Relaxed structures: R-3m NaTlO2(10-11) on Fd-3m Si(111)

4 cells of NaTlO2(10-11) on 6 of Si(111), with [2-31-1] along [10-1]; the film is strained by +3.6% and +0.1% in the plane and −1.4% along its normal. The learned potential PET-MAD placed the film on the substrate, for up to three pairs of terminations. DFT then relaxed up to 6 Å on each side of the interface, with the rest of the substrate held and the rest of the film rigid, and the same atoms of each slab alone.

The interface (6 H, 32 Na, 64 O, 96 Si and 32 Tl atoms), relaxed in r2SCAN+rVV10:
230
Lattice="-7.6806 0 0 1.9202 -9.9774 0 0 0 61.44" pbc="T T F"
H -5.749 -9.972 6.743
H -1.909 -9.972 6.743
H -3.829 -6.646 6.743
H 0.012 -6.646 6.743
H -5.749 -3.32 6.743
H -1.909 -3.32 6.743
Si -5.752 -9.973 8.236
Si -1.912 -9.973 8.236
Si -3.832 -6.648 8.236
Si 0.009 -6.648 8.236
Si -5.752 -3.322 8.236
Si -1.912 -3.322 8.236
Si -3.833 -8.866 8.992
Si 0.008 -8.866 8.992
Si -5.753 -5.54 8.992
Si -1.913 -5.54 8.992
Si -3.833 -2.215 8.992
Si 0.008 -2.215 8.992
Si -3.831 -8.865 11.342
Si 0.009 -8.865 11.342
Si -5.751 -5.539 11.342
Si -1.911 -5.539 11.342
Si -3.831 -2.214 11.342
Si 0.009 -2.214 11.342
Si -5.751 -7.757 12.121
Si -1.911 -7.757 12.121
Si -3.831 -4.431 12.121
Si 0.01 -4.431 12.121
Si -5.751 -1.106 12.121
Si -1.911 -1.106 12.121
Si -5.76 -7.76 14.468
Si -1.92 -7.76 14.468
Si -3.84 -4.434 14.468
Si 0 -4.434 14.468
Si -5.76 -1.109 14.468
Si -1.92 -1.109 14.468
Si -3.84 -6.652 15.252
Si 0 -6.652 15.252
Si -5.76 -3.326 15.252
Si -1.92 -3.326 15.252
Si -3.84 0 15.252
Si 0 0 15.252
Si -3.84 -6.652 17.603
Si 0 -6.652 17.603
Si -5.76 -3.326 17.603
Si -1.92 -3.326 17.603
Si -3.84 0 17.603
Si 0 0 17.603
Si -3.84 -8.869 18.387
Si 0 -8.869 18.387
Si -5.76 -5.543 18.387
Si -1.92 -5.543 18.387
Si -3.84 -2.217 18.387
Si 0 -2.217 18.387
Si -3.84 -8.869 20.739
Si 0 -8.869 20.739
Si -5.76 -5.543 20.739
Si -1.92 -5.543 20.739
Si -3.84 -2.217 20.739
Si 0 -2.217 20.739
Si -5.76 -7.76 21.523
Si -1.92 -7.76 21.523
Si -3.84 -4.434 21.523
Si 0 -4.434 21.523
Si -5.76 -1.109 21.523
Si -1.92 -1.109 21.523
Si -5.76 -7.76 23.875
Si -1.92 -7.76 23.875
Si -3.84 -4.434 23.875
Si 0 -4.434 23.875
Si -5.76 -1.109 23.875
Si -1.92 -1.109 23.875
Si -3.84 -6.652 24.659
Si 0 -6.652 24.659
Si -5.76 -3.326 24.659
Si -1.92 -3.326 24.659
Si -3.84 0 24.659
Si 0 0 24.659
Si -5.75 -9.965 27.009
Si 0.025 -6.653 26.977
Si -3.839 -6.645 26.998
Si -5.745 -3.315 27.047
Si -1.938 -3.287 27.024
Si -3.88 -0.039 27.032
Si -0.031 -8.88 27.704
Si -1.894 -5.535 27.681
Si -3.847 -8.838 27.841
Si -5.751 -5.549 27.806
Si 0.001 -2.194 27.802
Si -3.846 -2.226 27.963
Si -0.086 -8.938 30.014
Si -1.822 -5.554 29.979
Si -3.847 -8.815 30.234
Si -5.754 -5.557 30.168
Si -0.066 -2.161 30.154
Si -3.838 -2.297 30.424
Si -5.937 -7.811 30.87
Si 0.02 -4.396 30.873
Si -1.822 -7.697 30.953
Si -3.717 -4.658 30.959
Si -5.819 -1.071 30.96
Si -1.941 -1.015 31.11
O -3.464 -5.214 32.493
O -0.058 -4.361 32.492
O -1.669 -7.607 32.598
O -1.734 -0.71 32.683
Na -3.886 -7.3 32.903
Na -0.559 -2.425 33.32
Tl 0.855 -8.188 33.477
Tl -6.054 -0.534 33.56
Tl -1.472 -5.546 33.74
Tl -4.259 -3.167 33.688
O -4.635 -8.529 34.519
O 0.543 -6.124 34.601
O -1.974 -3.536 34.593
O -4.249 -0.845 34.761
Na -2.048 -1.128 35.097
Na -2.272 -8.64 35.222
Na 0.621 -3.852 35.342
Na -4.831 -6.186 35.361
O -7.157 -1.396 35.415
O 0.148 -8.851 35.533
O -2.374 -6.369 35.659
O -4.805 -3.925 35.927
Tl -5.444 -9.257 36.494
Tl -0.17 -6.749 36.566
Tl -2.599 -4.188 36.58
Tl -4.977 -1.72 36.584
O -3.282 -9.475 37.327
O -5.645 -7.059 37.312
O -0.366 -4.532 37.315
O -2.733 -1.986 37.34
Na -0.828 -9.662 37.961
Na -3.228 -7.168 37.961
Na -5.629 -4.673 37.961
Na -0.348 -2.179 37.961
O 1.588 -9.815 38.637
O -0.812 -7.321 38.637
O -3.212 -4.826 38.637
O -5.613 -2.332 38.637
Tl 1.4 -7.616 39.372
Tl -1 -5.122 39.372
Tl -3.4 -2.627 39.372
Tl -5.8 -0.133 39.372
O -4.064 -7.912 40.106
O -6.464 -5.417 40.106
O -1.184 -2.923 40.106
O -3.584 -0.429 40.106
Na -1.648 -8.066 40.782
Na -4.049 -5.572 40.782
Na -6.449 -3.078 40.782
Na -1.168 -0.583 40.782
O 0.768 -8.219 41.458
O -1.632 -5.725 41.458
O -4.032 -3.231 41.458
O -6.433 -0.736 41.458
Tl -4.701 -8.515 42.192
Tl 0.58 -6.021 42.192
Tl -1.82 -3.526 42.192
Tl -4.22 -1.032 42.192
O -2.484 -8.811 42.927
O -4.884 -6.316 42.927
O 0.396 -3.822 42.927
O -2.004 -1.327 42.927
Na -0.068 -8.965 43.602
Na -2.469 -6.471 43.602
Na -4.869 -3.976 43.602
Na -7.269 -1.482 43.602
O -5.333 -9.118 44.279
O -0.052 -6.624 44.279
O -2.453 -4.13 44.279
O -4.853 -1.635 44.279
Tl -3.12 -9.414 45.013
Tl -5.521 -6.919 45.013
Tl -0.24 -4.425 45.013
Tl -2.64 -1.931 45.013
O -0.904 -9.709 45.747
O -3.304 -7.215 45.747
O -5.705 -4.721 45.747
O -0.424 -2.226 45.747
Na 1.512 -9.864 46.423
Na -0.889 -7.37 46.423
Na -3.289 -4.875 46.423
Na -5.689 -2.381 46.423
O -6.153 -7.523 47.099
O -0.873 -5.028 47.099
O -3.273 -2.534 47.099
O -5.673 -0.04 47.099
Tl -3.941 -7.818 47.833
Tl -6.341 -5.324 47.833
Tl -1.06 -2.829 47.833
Tl -3.461 -0.335 47.833
O -1.724 -8.114 48.568
O -4.125 -5.62 48.568
O -6.525 -3.125 48.568
O -1.244 -0.631 48.568
Na 0.691 -8.268 49.244
Na -1.709 -5.774 49.244
Na -4.109 -3.28 49.244
Na -6.509 -0.785 49.244
O -4.577 -8.387 49.936
O 0.704 -5.911 49.931
O -1.697 -3.399 49.936
O -4.097 -0.923 49.931
Tl -2.334 -8.706 50.653
Tl -4.732 -6.237 50.672
Tl 0.546 -3.717 50.653
Tl -1.852 -1.249 50.672
O -0.118 -9.075 51.335
O -4.918 -4.087 51.335
O -2.499 -6.513 51.35
O -7.3 -1.524 51.35
Na -5.36 -9.194 52.072
Na -0.127 -6.691 52.053
Na -2.48 -4.205 52.072
Na -4.927 -1.702 52.053
O -3.034 -9.168 52.762
O -5.524 -6.825 52.834
O -0.154 -4.18 52.762
O -2.643 -1.836 52.834
Tl -0.78 -9.728 53.447
Tl -5.58 -4.74 53.447
Tl -2.926 -7.082 53.534
Tl -0.045 -2.094 53.534
O -0.875 -7.733 54.166
O -3.444 -5.147 54.18
O -5.675 -2.744 54.166
O -0.564 -0.158 54.18
Na 1.335 -7.923 54.684
Na -3.465 -2.934 54.684

The strained slab of R-3m NaTlO2(10-11) alone (32 Na, 64 O and 32 Tl atoms), relaxed in r2SCAN+rVV10:
128
Lattice="-7.6806 0 0 1.9202 -9.9774 0 0 0 35.84" pbc="T T F"
Na -3.859 -7.491 6.833
Na -0.979 -2.502 6.833
O -1.655 -7.685 7.348
O -3.89 -5.282 7.342
O -6.456 -2.697 7.348
O -1.01 -0.294 7.342
Tl 0.393 -8.347 7.993
Tl -4.408 -3.359 7.993
Tl -1.753 -5.701 8.079
Tl -6.554 -0.713 8.079
O -4.679 -8.616 8.681
O -1.799 -3.627 8.682
O 0.507 -6.273 8.754
O -4.294 -1.284 8.754
Na -4.854 -6.238 9.448
Na -1.974 -1.25 9.447
Na -2.408 -8.732 9.466
Na 0.472 -3.742 9.467
O -0.03 -8.917 10.167
O -2.41 -6.352 10.178
O -4.83 -3.929 10.167
O -7.21 -1.363 10.178
Tl -5.481 -9.196 10.855
Tl -0.196 -6.726 10.872
Tl -2.601 -4.207 10.855
Tl -4.996 -1.738 10.872
O -3.24 -9.523 11.585
O -5.638 -7.046 11.581
O -0.36 -4.534 11.586
O -2.758 -2.058 11.581
Na -0.822 -9.657 12.279
Na -3.222 -7.163 12.279
Na -5.623 -4.669 12.279
Na -0.342 -2.174 12.279
O 1.594 -9.811 12.955
O -0.806 -7.316 12.955
O -3.206 -4.822 12.955
O -5.606 -2.328 12.955
Tl 1.406 -7.612 13.689
Tl -0.994 -5.117 13.689
Tl -3.394 -2.623 13.689
Tl -5.794 -0.129 13.689
O -4.058 -7.907 14.424
O -6.458 -5.413 14.424
O -1.178 -2.919 14.424
O -3.578 -0.424 14.424
Na -1.642 -8.062 15.1
Na -4.043 -5.568 15.1
Na -6.443 -3.073 15.1
Na -1.162 -0.579 15.1
O 0.774 -8.215 15.776
O -1.626 -5.721 15.776
O -4.026 -3.226 15.776
O -6.427 -0.732 15.776
Tl -4.694 -8.511 16.51
Tl 0.586 -6.016 16.51
Tl -1.814 -3.522 16.51
Tl -4.214 -1.027 16.51
O -2.478 -8.806 17.245
O -4.878 -6.312 17.245
O 0.402 -3.817 17.245
O -1.998 -1.323 17.245
Na -0.062 -8.961 17.92
Na -2.462 -6.466 17.92
Na -4.863 -3.972 17.92
Na -7.263 -1.478 17.92
O -5.327 -9.114 18.596
O -0.046 -6.62 18.596
O -2.446 -4.125 18.596
O -4.847 -1.631 18.596
Tl -3.114 -9.409 19.33
Tl -5.515 -6.915 19.33
Tl -0.234 -4.421 19.33
Tl -2.634 -1.926 19.33
O -0.898 -9.705 20.065
O -3.298 -7.211 20.065
O -5.699 -4.716 20.065
O -0.418 -2.222 20.065
Na 1.518 -9.86 20.741
Na -0.882 -7.365 20.741
Na -3.283 -4.871 20.741
Na -5.683 -2.376 20.741
O -6.147 -7.518 21.417
O -0.866 -5.024 21.417
O -3.267 -2.53 21.417
O -5.667 -0.035 21.417
Tl -3.935 -7.814 22.151
Tl -6.335 -5.319 22.151
Tl -1.054 -2.825 22.151
Tl -3.455 -0.331 22.151
O -1.718 -8.109 22.886
O -4.119 -5.615 22.886
O -6.519 -3.121 22.886
O -1.238 -0.626 22.886
Na 0.697 -8.264 23.561
Na -1.703 -5.77 23.561
Na -4.103 -3.275 23.561
Na -6.503 -0.781 23.561
O 0.71 -5.907 24.249
O -4.091 -0.918 24.249
O -4.571 -8.383 24.254
O -1.691 -3.394 24.254
Tl -2.328 -8.701 24.971
Tl -4.726 -6.233 24.99
Tl 0.552 -3.713 24.971
Tl -1.846 -1.244 24.99
O -0.112 -9.071 25.653
O -2.493 -6.508 25.668
O -4.912 -4.082 25.653
O -7.294 -1.52 25.668
Na -5.354 -9.189 26.39
Na -0.121 -6.687 26.371
Na -2.474 -4.2 26.39
Na -4.921 -1.698 26.371
O -3.028 -9.164 27.08
O -0.148 -4.175 27.08
O -5.517 -6.821 27.152
O -2.637 -1.832 27.152
Tl -0.774 -9.724 27.764
Tl -5.574 -4.735 27.764
Tl -2.919 -7.078 27.851
Tl -0.039 -2.089 27.851
O -0.869 -7.728 28.484
O -3.438 -5.143 28.498
O -5.669 -2.74 28.484
O -0.558 -0.154 28.498
Na 1.341 -7.918 29.002
Na -3.459 -2.93 29.002
